Relaxed point defects in SnGeO4 (Cmmm)

Each is one defect in a periodic cell, named by the atoms that it adds and removes. Nearby atoms may have rearranged, and its site needn't be the most stable one. Unless it was free, the lattice is the bulk crystal's, which may come from another functional.

One interstitial Sn atom (Ge13O52Sn14, charge +4), loosely relaxed in r2SCAN:
79
Lattice="-6.4285 6.5439 3.0433 3.2143 3.2719 9.1299 3.2143 9.8159 0" pbc="T T T"
Ge 0.031 3.334 1.487
O 1.301 6.512 1.461
O -1.337 6.647 1.508
Ge -0.021 9.844 1.542
O 1.876 9.899 1.483
O -1.827 3.239 1.604
O 0.151 2.162 3.039
O 0.011 4.542 3.01
Sn 0.022 6.574 3.01
O -3.295 7.751 3.032
O 0.128 8.624 3.041
Sn -3.26 9.8 2.979
O -3.153 11.842 2.981
O -3.242 14.259 3.026
O -3.12 5.363 3.107
Sn -6.32 6.498 3.095
O 3.097 7.818 3.067
Sn 3.007 10.037 3.068
O -0.003 11.012 3.106
Sn 0.022 13.106 3.13
Ge -3.321 12.972 4.436
Ge 0.137 3.428 4.487
Ge -3.079 6.672 4.535
O -1.933 9.683 4.507
Ge -0.121 9.695 4.548
O -4.54 9.93 4.536
O 1.943 3.366 4.572
Ge 3.129 6.373 4.647
O 1.324 6.456 4.56
O -1.254 6.691 4.558
O -1.414 13.101 4.575
O 1.462 13.062 4.583
O 1.86 10.034 4.734
O -1.818 16.133 4.729
O 3.382 11.803 6.034
O 0.073 4.445 6.119
Sn 0.044 6.511 6.118
O 3.117 7.65 6.088
O -3.231 7.794 6.088
O 0.068 8.564 6.088
Sn 3.467 9.594 6.06
Sn -3.207 9.848 6.061
O -0.315 10.914 6.079
Sn 1.382 11.807 6.107
O -3.234 11.912 6.058
Sn -1.328 14.373 6.07
O 0.371 15.262 6.097
O 1.871 10.045 7.443
O -1.816 16.127 7.433
O 1.38 6.429 7.639
Ge 3.237 6.486 7.647
O -1.907 9.67 7.616
Ge -0.084 9.69 7.638
O 4.603 9.736 7.645
O -1.412 13.115 7.59
O 1.47 13.079 7.602
Ge 0.176 16.479 7.627
O 1.964 3.302 7.667
O -1.228 6.675 7.671
Ge 3.374 13.22 7.746
Sn 0.029 13.073 9.044
O 3.154 7.771 9.087
O 0.135 8.613 9.142
Sn 3.159 9.867 9.077
O -0.04 11.001 9.066
O 3.292 11.923 9.147
O 0.053 15.166 9.067
O -0.077 17.551 9.131
O 3.327 5.32 9.175
Sn 0.1 6.566 9.197
Sn -3.183 9.783 9.161
O -3.171 11.815 9.172
O 3.207 14.341 9.199
O 1.337 13.037 10.623
O -1.334 13.125 10.571
Ge 0.071 16.335 10.637
O -1.824 9.716 10.664
Ge 0.027 9.818 10.652
O 1.927 16.416 10.681

One interstitial Sn atom (Ge13O52Sn14, charge +2), loosely relaxed in r2SCAN:
79
Lattice="-6.4285 6.5439 3.0433 3.2143 3.2719 9.1299 3.2143 9.8159 0" pbc="T T T"
Ge 0.035 3.322 1.467
O 1.325 6.537 1.504
O -1.339 6.557 1.483
O 1.91 9.867 1.517
O -1.838 3.281 1.578
Ge 0.008 9.835 1.625
O 0.136 2.14 2.94
O 0.026 4.534 2.97
Sn -0.029 6.575 3.003
O -3.232 7.786 2.992
Sn -3.205 9.843 3.02
Sn 3.165 9.965 3.039
O -3.201 11.887 3.024
O -3.209 14.286 3.032
O -3.149 5.37 3.065
Sn -6.323 6.528 3.085
O 0.04 8.623 3.068
O 0.052 11.02 3.114
Sn 0.085 13.101 3.159
Ge 0.154 3.359 4.414
O 1.979 3.395 4.522
O 1.274 6.595 4.54
Ge -3.15 6.69 4.501
O -1.301 6.726 4.535
O -1.84 9.809 4.538
O -4.519 9.891 4.527
Ge -3.28 13.062 4.493
Ge 0.017 9.741 4.587
O 1.925 9.732 4.606
O 1.486 12.998 4.612
O -1.366 13.061 4.573
O -1.815 16.307 4.622
Ge 3.011 6.326 4.688
O 3.468 11.581 5.54
O 0.27 15.365 5.944
O 0.096 4.455 5.962
Sn 3.449 9.566 6.012
Sn -3.157 9.877 6.046
O -3.116 14.323 6.02
Sn -0.028 6.471 6.099
O -3.225 7.853 6.107
O 0.027 8.561 6.125
O -0.004 10.971 6.083
O -3.283 11.918 6.062
O 3.064 5.248 6.204
O 3.085 7.635 6.151
Sn -1.062 14.003 6.271
Sn 1.658 12.031 6.403
O 0.651 13.451 7.345
O -1.724 15.967 7.437
O 1.948 10.033 7.475
O 1.301 6.47 7.648
Ge -0.029 9.741 7.607
O -1.859 9.823 7.614
O 4.594 9.835 7.613
Ge 0.122 16.484 7.6
Ge 3.17 6.489 7.663
O -1.289 6.575 7.668
O 5.184 13.031 7.673
O -1.639 12.903 7.781
Ge 3.402 13.119 7.874
O 3.166 7.775 9.092
O 0.073 8.622 9.11
Sn -3.194 9.78 9.135
Sn 3.217 9.847 9.098
O 0.056 11.02 9.08
Sn -0.081 13.081 9.139
O -0.018 17.569 9.113
O 3.244 5.334 9.153
Sn 0.042 6.565 9.205
O 3.215 14.319 9.249
O 0.003 15.187 9.164
O 3.289 11.874 9.356
O -1.827 9.788 10.637
Ge 0.028 9.811 10.632
O 1.327 13.107 10.63
O -1.38 13.087 10.66
Ge 0.066 16.349 10.661
O 1.929 16.403 10.722

O in place of one Ge atom (Ge12O53Sn13, charge +2, atomic moments summing to 1.6 μB), loosely relaxed in r2SCAN:
78
Lattice="-6.4285 6.5439 3.0433 3.2143 3.2719 9.1299 3.2143 9.8159 0" pbc="T T T"
Ge -0.006 3.264 1.516
O -1.899 3.351 1.549
O -1.373 6.524 1.476
O 1.343 6.551 1.506
Ge -0.013 9.747 1.499
O 1.843 9.809 1.523
O -3.228 5.461 2.919
O -3.202 7.624 2.918
O 0.053 4.452 3.009
Sn 0.022 6.504 3.025
O -0.022 8.56 3.021
Sn 3.211 9.831 3.037
O -0.057 10.942 3.033
O -0.054 2.08 3.052
O 3.235 7.775 3.062
Sn -3.218 9.969 3.053
O -3.167 11.965 3.083
Sn 0.004 12.935 3.064
O -3.201 14.344 3.079
O -3.207 6.545 3.777
O -1.275 6.339 4.536
O -4.543 9.741 4.547
Ge -0.008 9.732 4.522
Ge -0.003 3.282 4.563
O 1.863 3.295 4.566
O 1.365 6.544 4.561
Ge 3.217 6.566 4.584
O -5.153 6.757 4.555
O -1.906 9.736 4.551
O 1.871 9.796 4.553
Ge -3.208 13.169 4.601
O -1.311 13.175 4.57
O 1.323 13.155 4.559
O -0.021 8.575 6.034
O -0.027 10.985 6.01
O -0.004 4.454 6.095
Sn -0.006 6.513 6.073
O 3.252 7.753 6.104
Sn 3.215 9.82 6.084
Sn -3.244 9.886 6.084
O -3.181 11.924 6.073
O 3.192 11.884 6.07
Sn 0.015 13.024 6.097
O -3.081 7.806 6.348
O -0.115 15.112 6.352
Ge -0.002 9.79 7.486
O -1.347 6.499 7.62
O 1.324 6.544 7.599
Ge 3.201 6.552 7.609
O -1.885 9.801 7.579
O 1.865 9.801 7.578
O 4.559 9.834 7.615
O -1.335 13.112 7.612
O 1.337 13.065 7.619
Ge 3.21 13.069 7.602
O 5.083 13.096 7.605
O -1.86 16.383 7.617
Ge 0.006 16.37 7.777
O -0.02 8.573 8.993
O -0.016 11.037 8.983
Sn 3.191 3.315 9.125
O 3.146 5.367 9.124
Sn 0.005 6.493 9.133
O 3.24 7.744 9.127
Sn -3.229 9.841 9.121
Sn 3.213 9.804 9.109
O -3.195 11.897 9.132
O 3.203 11.863 9.114
Sn -0.006 13.12 9.138
O 3.173 14.263 9.151
O 0.015 17.589 9.212
O 0.029 15.177 9.253
Ge -0.008 9.81 10.337
O -1.854 9.84 10.618
O -1.323 13.007 10.685
O 1.306 12.979 10.674
Ge 0.004 16.432 10.719
O 1.909 16.461 10.694

O in place of one Ge atom (Ge12O53Sn13, charge -2), loosely relaxed in r2SCAN:
78
Lattice="-6.4285 6.5439 3.0433 3.2143 3.2719 9.1299 3.2143 9.8159 0" pbc="T T T"
Sn 3.216 9.813 0.041
O -1.282 6.549 1.419
Ge 0.005 3.248 1.535
O -1.886 3.294 1.522
O 1.35 6.541 1.543
Ge -0.022 9.791 1.513
O 1.79 9.841 1.533
O -2.99 5.386 2.769
O -3.017 7.678 2.787
O 0.021 4.464 3.006
O -0.009 8.62 3.029
O -0.059 11.019 3.045
O -3.233 14.278 3.05
O -0.045 2.091 3.085
Sn -0.023 6.537 3.064
O 3.211 7.715 3.076
Sn -3.224 9.841 3.061
Sn 3.18 9.806 3.067
O -3.196 11.891 3.062
Sn 0.01 13.057 3.065
O -3.507 6.514 3.607
O -1.254 6.531 4.549
Ge -0.031 9.804 4.542
Ge -0.004 3.298 4.578
O 1.853 3.385 4.608
O 1.39 6.521 4.582
O -4.552 9.757 4.557
O -1.9 9.791 4.561
O 1.839 9.815 4.571
Ge -3.208 13.097 4.6
O 1.33 13.12 4.571
O -1.328 13.154 4.559
O -2.057 16.393 4.631
O -0.011 11.061 6.024
O -0.023 4.454 6.13
Sn -0.064 6.539 6.06
O 3.239 7.735 6.117
O -0.002 8.643 6.066
Sn -3.23 9.762 6.118
Sn 3.201 9.808 6.091
O -3.191 11.849 6.058
O 3.221 11.88 6.087
Sn -0.005 13.164 6.115
O -3.234 7.842 6.337
O 0.001 15.08 6.356
Ge -0.004 9.859 7.504
O 1.326 6.543 7.584
Ge 3.196 6.535 7.61
O -1.316 6.56 7.649
O 1.882 9.827 7.596
O 4.565 9.802 7.6
O -1.863 9.919 7.624
Ge -3.217 13.048 7.623
O -1.364 12.996 7.639
O 1.347 12.984 7.638
Ge 3.208 13.072 7.611
O 5.096 13.096 7.639
Ge -0.013 16.378 7.565
O -1.925 16.35 7.655
O 0.016 8.608 9
O 0.026 11.051 9.021
O 3.177 5.351 9.127
Sn 0.005 6.525 9.118
O 3.235 7.735 9.127
Sn -3.212 9.798 9.144
Sn 3.273 9.806 9.108
O 3.232 11.873 9.118
Sn -0.013 13.142 9.125
O 3.162 14.28 9.138
O -3.209 11.868 9.176
O 0.026 15.17 9.211
O -0.002 17.565 9.188
Ge 0.048 9.82 10.381
O -1.842 9.812 10.637
O -1.331 13.042 10.672
O 1.314 13.03 10.661
Ge 0.016 16.379 10.665
O 1.906 16.409 10.676

O in place of one Ge atom (Ge12O53Sn13, charge -4), loosely relaxed in r2SCAN:
78
Lattice="-6.4285 6.5439 3.0433 3.2143 3.2719 9.1299 3.2143 9.8159 0" pbc="T T T"
O -1.27 6.636 1.44
O -1.82 3.08 1.482
Ge 0.027 3.232 1.526
Ge 0.049 9.84 1.503
O 1.937 9.818 1.507
O 1.348 6.531 1.555
O -3.012 5.206 2.633
O -3.234 7.808 2.763
O -0.005 4.478 3.001
O 0.034 8.649 3.008
Sn -3.198 9.724 3.01
Sn 3.311 9.79 3.022
O 0.039 11.047 3.036
Sn 0.03 13.139 3.02
O -3.283 14.208 2.995
O -0.045 2.108 3.12
Sn -0.077 6.551 3.066
O 3.236 7.718 3.053
O -3.222 11.82 3.052
O -1.774 15.658 4.288
O -1.861 9.83 4.543
Ge 0.015 9.842 4.535
O 1.895 9.806 4.521
O -1.332 13.039 4.539
Ge -0.014 3.312 4.568
O 1.86 3.368 4.567
O 1.368 6.532 4.558
O -1.309 6.571 4.556
O -4.538 9.848 4.557
Ge -3.209 13.052 4.553
O 1.328 13.124 4.58
O -4.987 7.277 4.806
Sn -0.086 6.572 6.05
O 0.046 11.067 6.039
O 0.003 4.472 6.104
O 3.21 7.748 6.068
O 0.026 8.666 6.075
Sn -3.194 9.768 6.085
Sn 3.198 9.819 6.069
O -3.205 11.858 6.059
O 3.236 11.891 6.085
Sn -0.015 13.177 6.098
O -0.031 15.096 6.35
O -3.005 7.886 6.465
Ge 3.212 6.541 7.577
O 1.339 6.558 7.555
O 1.904 9.844 7.597
O 4.549 9.765 7.584
Ge 0.011 9.872 7.57
O -1.848 10.007 7.607
O -1.357 12.996 7.628
O 1.369 13.014 7.619
Ge -3.224 13.052 7.602
Ge 3.235 13.093 7.608
O 5.114 13.082 7.597
Ge 0.03 16.357 7.604
O -1.275 6.452 7.677
O -1.886 16.39 7.654
O 0.021 8.639 9.022
O 3.248 5.335 9.064
Sn 0.056 6.585 9.134
O 3.188 7.734 9.128
Sn -3.208 9.773 9.09
Sn 3.271 9.81 9.12
O 0.045 11.034 9.075
O -3.22 11.871 9.14
O 3.283 11.888 9.119
Sn 0.016 13.086 9.124
O 3.273 14.289 9.11
O -0.012 15.138 9.164
O 0.016 17.53 9.196
O -1.878 9.78 10.571
Ge 0.033 9.825 10.63
O -1.349 13.179 10.618
O 1.39 13.16 10.618
O 1.893 16.252 10.633
Ge 0.02 16.298 10.656
Sn -3.142 9.799 12.141

O in place of one Ge atom (Ge12O53Sn13, charge +1, atomic moments summing to 0.7 μB), loosely relaxed in r2SCAN:
78
Lattice="-6.4285 6.5439 3.0433 3.2143 3.2719 9.1299 3.2143 9.8159 0" pbc="T T T"
Sn 0.002 0.033 0.022
O -1.904 3.337 1.537
Ge -0.008 3.262 1.526
O -1.359 6.524 1.47
O 1.341 6.554 1.517
Ge -0.022 9.757 1.499
O 1.808 9.824 1.512
O -3.224 5.453 2.877
O -3.202 7.626 2.877
O 0.037 4.459 3.01
Sn 0.017 6.515 3.046
O -0.016 8.579 3.017
Sn 3.182 9.83 3.028
O -0.065 10.961 3.041
O -0.06 2.088 3.068
O 3.234 7.764 3.065
Sn -3.221 9.939 3.065
O -3.176 11.945 3.079
Sn 0.006 12.962 3.065
O -3.219 14.325 3.067
O -3.194 6.542 3.736
Ge -0.012 9.738 4.523
Ge -0.01 3.29 4.566
O 1.859 3.312 4.57
O -1.222 6.467 4.56
O 1.403 6.538 4.562
O -5.193 6.631 4.595
O -4.547 9.737 4.561
O -1.906 9.733 4.56
O 1.865 9.797 4.556
Ge -3.211 13.164 4.598
O -1.315 13.18 4.566
O 1.318 13.161 4.568
O -0.007 8.591 6.047
O -0.026 10.995 6.009
O 0 4.447 6.109
Sn 0.015 6.511 6.062
O 3.266 7.749 6.112
Sn 3.215 9.813 6.077
Sn -3.237 9.889 6.094
O -3.173 11.915 6.061
O 3.202 11.876 6.069
Sn -0.003 13.036 6.101
O -3.16 7.816 6.342
O -0.013 15.106 6.347
Ge -0.001 9.803 7.486
O -1.354 6.528 7.604
O 1.328 6.544 7.602
Ge 3.207 6.547 7.616
O -1.882 9.826 7.59
O 1.871 9.803 7.579
O 4.556 9.827 7.612
Ge -3.2 13.102 7.627
O -1.338 13.073 7.62
O 1.335 13.061 7.611
Ge 3.214 13.064 7.6
O 5.09 13.092 7.627
O -1.863 16.368 7.605
Ge -0.004 16.367 7.755
O -0.016 8.578 8.992
O -0.001 11.036 8.991
O 3.162 5.365 9.13
Sn -0.004 6.499 9.122
O 3.244 7.743 9.131
Sn -3.236 9.84 9.129
Sn 3.218 9.805 9.116
O -3.196 11.895 9.149
O 3.186 11.866 9.108
Sn -0.003 13.117 9.131
O 3.152 14.27 9.139
O 0.027 15.171 9.244
O 0.004 17.586 9.205
Ge -0.002 9.809 10.344
O -1.861 9.831 10.611
O -1.316 13.011 10.684
O 1.304 12.995 10.675
Ge 0.001 16.419 10.712
O 1.904 16.448 10.686

O in place of one Ge atom (Ge12O53Sn13, charge -1, atomic moments summing to 0.9 μB), loosely relaxed in r2SCAN:
78
Lattice="-6.4285 6.5439 3.0433 3.2143 3.2719 9.1299 3.2143 9.8159 0" pbc="T T T"
O -1.896 3.326 1.543
Ge 0.005 3.253 1.528
O -1.341 6.537 1.479
O 1.347 6.54 1.511
Ge -0.008 9.763 1.513
O 1.821 9.825 1.54
O -3.208 5.44 2.877
O -3.213 7.637 2.884
O 0.019 4.46 3.006
O -0.001 8.592 3.024
Sn 3.26 9.807 3.029
O -0.058 10.974 3.036
O -3.24 14.299 3.044
O -0.032 2.082 3.061
Sn 0.046 6.522 3.053
O 3.224 7.726 3.059
Sn -3.21 9.925 3.069
O -3.18 11.932 3.053
Sn 0.005 12.978 3.072
O -3.212 6.538 3.779
O -1.212 6.509 4.527
O -5.211 6.596 4.525
O -4.549 9.78 4.547
Ge 0 9.776 4.541
O 1.87 9.802 4.536
Ge -0.007 3.287 4.57
O 1.847 3.375 4.587
O 1.397 6.531 4.591
O -1.885 9.772 4.554
Ge -3.201 13.119 4.59
O -1.324 13.137 4.56
O 1.329 13.123 4.559
O 0.002 11.049 6.016
O -0.031 4.455 6.117
Sn -0.046 6.533 6.076
O 3.253 7.734 6.119
O 0.002 8.628 6.063
Sn -3.226 9.763 6.106
Sn 3.201 9.808 6.081
O -3.204 11.863 6.053
O 3.206 11.881 6.077
Sn 0 13.159 6.118
O -3.219 7.834 6.309
O -0.005 15.086 6.328
Ge -0.011 9.858 7.5
O 1.326 6.548 7.595
Ge 3.196 6.539 7.612
O 1.867 9.823 7.588
O 4.545 9.812 7.61
O -1.863 9.919 7.614
O -1.357 13 7.64
O 1.343 12.994 7.645
Ge -3.204 13.052 7.622
Ge 3.195 13.071 7.603
O 5.073 13.095 7.611
O -1.906 16.355 7.648
Ge -0.001 16.378 7.556
O -1.313 6.547 7.65
O 0.004 8.603 9.016
O 0.02 11.053 9.038
O 3.153 5.36 9.126
Sn 0.003 6.515 9.13
O 3.225 7.742 9.13
Sn -3.23 9.806 9.118
Sn 3.219 9.805 9.113
O 3.223 11.866 9.125
Sn -0.014 13.147 9.135
Sn 6.389 13.097 9.138
O -3.212 11.874 9.172
O 3.173 14.269 9.154
O 0.032 15.177 9.221
O -0.004 17.572 9.173
Ge -0.001 9.817 10.377
O -1.87 9.822 10.615
O -1.322 13.016 10.693
O 1.313 12.997 10.675
Ge -0.002 16.41 10.656
O 1.91 16.45 10.69

O in place of one Ge atom (Ge12O53Sn13, charge -3, atomic moments summing to 0.9 μB), loosely relaxed in r2SCAN:
78
Lattice="-6.4285 6.5439 3.0433 3.2143 3.2719 9.1299 3.2143 9.8159 0" pbc="T T T"
O -1.278 6.607 1.45
O -1.827 3.114 1.472
Ge 0.02 3.255 1.519
Ge 0.041 9.843 1.504
O 1.97 9.837 1.506
O 1.357 6.535 1.556
O -3.069 5.22 2.685
O -3.248 7.815 2.756
O -0.01 4.47 3.006
O 0.049 8.653 3.003
Sn -3.199 9.735 3.006
O 0.043 11.043 3.029
O -3.215 11.842 3.049
Sn 0.033 13.137 3.013
O -3.242 14.243 3.01
O -0.028 2.09 3.085
Sn -0.072 6.556 3.066
Sn 3.257 9.804 3.072
O -1.712 15.822 4.275
O 1.385 6.536 4.547
O -1.865 9.824 4.541
Ge 0.004 9.837 4.543
O -4.54 9.863 4.548
O -1.325 13.06 4.536
Ge -0.016 3.306 4.565
O 1.856 3.367 4.551
O -1.296 6.582 4.561
O 1.878 9.818 4.555
Ge -3.198 13.063 4.553
O 1.335 13.091 4.57
O -4.808 7.238 4.978
Sn -0.054 6.56 6.044
O 0.021 11.055 6.049
O -0.008 4.467 6.101
O 3.204 7.746 6.078
O 0.032 8.654 6.077
Sn -3.207 9.806 6.067
Sn 3.202 9.816 6.094
O -3.188 11.878 6.063
O 3.236 11.886 6.078
Sn -0.008 13.157 6.092
O -3.175 14.29 6.078
O -0.021 15.081 6.337
O -3.148 7.849 6.38
O -1.296 6.525 7.645
O 1.347 6.525 7.564
Ge 3.22 6.532 7.581
Ge 0.014 9.849 7.574
O 1.905 9.848 7.612
O 4.562 9.782 7.602
O -1.862 9.901 7.582
O -1.355 13.003 7.624
O 1.365 13.001 7.62
Ge -3.212 13.068 7.607
Ge 3.22 13.087 7.601
O 5.094 13.084 7.573
Ge 0.014 16.314 7.611
O -1.899 16.358 7.667
O 0.03 8.629 9.037
O 3.282 5.313 9.103
Sn 0.037 6.576 9.121
O 3.195 7.727 9.119
Sn -3.219 9.773 9.077
Sn 3.271 9.81 9.132
O 0.014 11.018 9.068
O -3.206 11.866 9.135
O 3.296 11.891 9.129
Sn 0.011 13.07 9.121
O 3.27 14.29 9.106
O -0.002 15.13 9.165
O 0.001 17.526 9.165
O -1.894 9.767 10.559
Ge 0.024 9.816 10.637
O -1.35 13.183 10.617
O 1.387 13.159 10.614
Ge 0.025 16.307 10.65
O 1.889 16.262 10.626
Sn -3.183 9.791 12.095

O in place of one Sn atom (Ge13O53Sn12, charge +2), loosely relaxed in r2SCAN:
78
Lattice="-6.4285 6.5439 3.0433 3.2143 3.2719 9.1299 3.2143 9.8159 0" pbc="T T T"
O 1.896 9.915 1.177
O -1.861 3.255 1.519
O -1.333 6.524 1.493
O 1.326 6.5 1.491
Ge -0.18 9.822 1.481
Ge 0.003 3.276 1.587
O 0.061 8.622 2.941
Sn 3.355 9.801 2.913
O 0.016 2.047 3.048
O -3.13 5.331 3.036
Sn 0.001 6.533 3.022
O -3.139 7.738 3.036
O 3.176 7.754 2.965
O 0.038 10.999 2.961
O -3.214 11.825 3.034
Sn 0.031 13.086 3.037
O -3.268 14.23 3.028
O 0.024 4.457 3.088
Sn -3.271 9.782 3.073
O 1.929 9.823 4.438
O -5.006 6.54 4.48
Ge 3.177 6.536 4.524
Ge 0.037 9.811 4.517
Ge -3.214 13.08 4.512
O -1.332 13.061 4.528
Ge 0.049 3.261 4.618
Ge -3.203 6.531 4.563
O -1.326 6.546 4.556
O 1.324 6.534 4.551
O -4.557 9.806 4.616
O -1.855 9.798 4.55
O 1.375 13.059 4.583
O 1.929 3.263 4.676
O 0.044 8.617 6.041
Sn 3.211 9.809 6.028
O 0.034 11.014 6.038
Sn -0.007 6.554 6.087
O 3.189 7.73 6.051
O -3.188 7.751 6.101
Sn -3.195 9.818 6.127
O -3.226 11.889 6.062
Sn -0.036 13.083 6.061
O 0.036 15.149 6.096
O 0.036 4.465 6.164
O 3.277 11.898 6.173
O 1.323 6.53 7.61
Ge 3.18 6.547 7.564
O -1.339 6.571 7.616
O -1.841 9.818 7.616
Ge 0.02 9.823 7.57
O 1.891 9.807 7.569
O 4.543 9.773 7.579
O -1.397 13.092 7.568
O 1.235 13.082 7.616
Ge 3.039 13.101 7.643
O -1.854 16.361 7.587
Ge 0.008 16.364 7.617
O 5.116 13.196 7.958
O 3.222 5.394 9.143
Sn -0.006 6.577 9.139
O 3.21 7.7 9.138
O 0.045 8.621 9.095
Sn 3.219 9.802 9.095
O 0.018 11.03 9.095
O -3.241 11.861 9.149
O 3.154 11.894 9.121
Sn -0.117 13.097 9.12
O 5.824 13.357 9.131
O 3.106 14.302 9.13
O 0 15.168 9.134
Sn -3.07 9.807 9.244
O -0.013 17.579 9.181
Ge 0.006 9.814 10.632
O 1.23 13.069 10.638
O -1.793 9.809 10.725
O -1.392 13.082 10.666
Ge 0.008 16.357 10.67
O 1.888 16.357 10.663

O in place of one Sn atom (Ge13O53Sn12, charge -2), loosely relaxed in r2SCAN:
78
Lattice="-6.4285 6.5439 3.0433 3.2143 3.2719 9.1299 3.2143 9.8159 0" pbc="T T T"
O -1.84 3.183 1.508
O -1.318 6.528 1.479
O 1.312 6.481 1.536
Ge 0.018 3.278 1.556
O 1.755 9.617 1.61
Ge 0.001 9.798 1.55
Sn 3.257 9.782 2.853
O 0.041 2.068 3.049
O -3.072 5.307 3.041
Sn -0.041 6.547 3.043
O -3.099 7.735 3.046
O 3.228 7.705 3.025
O -3.2 11.798 3.047
Sn 0.016 13.086 3.049
O -3.271 14.204 3.021
O 0.016 4.467 3.065
O -0.103 8.59 3.104
Sn -3.184 9.765 3.062
O -0.058 11.021 3.067
O -5.016 6.546 4.505
O 1.897 9.837 4.5
Ge -3.224 13.119 4.501
Ge 0.043 3.262 4.593
Ge -3.254 6.53 4.564
O -1.348 6.522 4.591
O 1.328 6.517 4.555
O -4.555 9.768 4.574
O -1.879 9.808 4.623
Ge 0.014 9.816 4.567
O 1.371 13.031 4.578
O -1.323 13.077 4.561
O 1.923 3.291 4.673
O 3.2 7.746 6.034
Sn 3.22 9.824 6.016
O -0.034 4.479 6.101
Sn -0.009 6.552 6.084
O -3.176 7.752 6.135
O 0.044 8.613 6.087
Sn -3.222 9.804 6.147
O 0.029 11.016 6.087
O -3.214 11.861 6.07
O 3.303 11.908 6.145
Sn -0.008 13.092 6.078
O 0.049 15.143 6.122
Ge 3.229 6.573 7.526
O 1.35 6.512 7.591
O -1.33 6.567 7.621
O 4.54 9.72 7.559
O -1.835 9.806 7.63
Ge 0.037 9.819 7.608
O 1.911 9.802 7.574
Ge -3.218 13.061 7.558
O -1.335 13.081 7.603
O 1.321 13.073 7.595
Ge 3.166 13.127 7.646
O -1.877 16.351 7.554
Ge -0.008 16.363 7.622
O 1.897 3.585 7.667
O 2.453 3.99 8.972
O 3.291 5.325 8.992
Sn 0.012 6.545 9.126
O 3.22 7.705 9.124
O 0.078 8.594 9.095
Sn 3.253 9.822 9.104
O 0.052 11.024 9.095
O -3.18 11.888 9.1
O 3.203 11.887 9.079
Sn 0.002 13.089 9.13
O 3.109 14.3 9.146
O 0.024 15.159 9.134
O -0.027 17.561 9.164
Sn -3.055 9.8 9.274
O 1.344 13.046 10.643
O -1.327 13.098 10.649
O 1.908 16.358 10.65
O -1.759 9.785 10.711
Ge 0.005 9.802 10.66
Ge 0.007 16.369 10.702

O in place of one Sn atom (Ge13O53Sn12, charge -4), loosely relaxed in r2SCAN:
78
Lattice="-6.4285 6.5439 3.0433 3.2143 3.2719 9.1299 3.2143 9.8159 0" pbc="T T T"
O -1.862 3.265 1.528
Ge 0.039 3.265 1.496
O -1.314 6.512 1.509
O 1.316 6.554 1.543
Ge 0.004 9.808 1.538
O 1.756 9.769 1.491
Sn 3.21 9.816 2.791
O 0.016 2.083 3.033
O 3.232 7.733 3.028
Sn -0.006 13.108 3.04
O -3.214 14.212 3.039
O 0.031 4.473 3.065
O -3.064 5.323 3.074
Sn -0.027 6.539 3.053
O -3.072 7.755 3.07
O -0.1 8.594 3.091
Sn -3.211 9.782 3.103
O -0.044 11.038 3.087
O -3.233 11.819 3.064
O -4.994 6.552 4.519
O 1.873 9.758 4.468
Ge -3.228 13.125 4.514
Ge 0.024 3.24 4.567
Ge -3.239 6.543 4.579
O -1.326 6.525 4.608
O 1.336 6.545 4.57
O -1.873 9.83 4.646
Ge 0.005 9.815 4.567
O -1.333 13.065 4.571
O 1.334 13.123 4.555
O 1.907 3.268 4.699
O -4.505 9.851 4.657
Sn 3.204 9.805 5.99
O 3.006 11.84 5.986
O 0.004 4.453 6.114
Sn 0.011 6.531 6.106
O -3.144 7.769 6.147
O 3.225 7.752 6.071
O 0.012 8.612 6.097
O 0.015 11.021 6.089
O -3.208 11.893 6.109
Sn -0.011 13.097 6.075
O 0.052 15.153 6.129
Sn -3.196 9.829 6.211
O 4.536 9.782 7.543
O 4.793 12.451 7.489
O -1.886 16.376 7.53
O -1.319 6.538 7.622
O 1.364 6.577 7.596
Ge 0.024 9.814 7.626
O 1.897 9.827 7.556
Ge -3.203 13.098 7.604
O -1.322 13.099 7.615
O 1.291 13.11 7.595
Ge 3.116 13.061 7.624
Ge -0.009 16.382 7.63
Ge 3.248 6.527 7.66
O -1.847 9.844 7.708
O 2.304 3.874 8.067
Sn 0.038 6.519 9.122
O 3.233 7.841 9.136
O 0.112 8.583 9.082
Sn 3.24 9.865 9.094
O 0.084 11.04 9.108
O -3.167 11.928 9.121
O 3.126 14.28 9.094
O -0.006 15.168 9.132
O 0.053 17.562 9.142
O 3.345 5.474 9.157
O 2.989 11.869 9.181
Sn 0.017 13.101 9.156
Sn -3.141 9.852 9.408
O 1.904 16.322 10.637
O -1.686 9.722 10.7
Ge 0.044 9.797 10.666
O -1.301 13.112 10.659
O 1.331 13.143 10.693
Ge -0.002 16.408 10.693
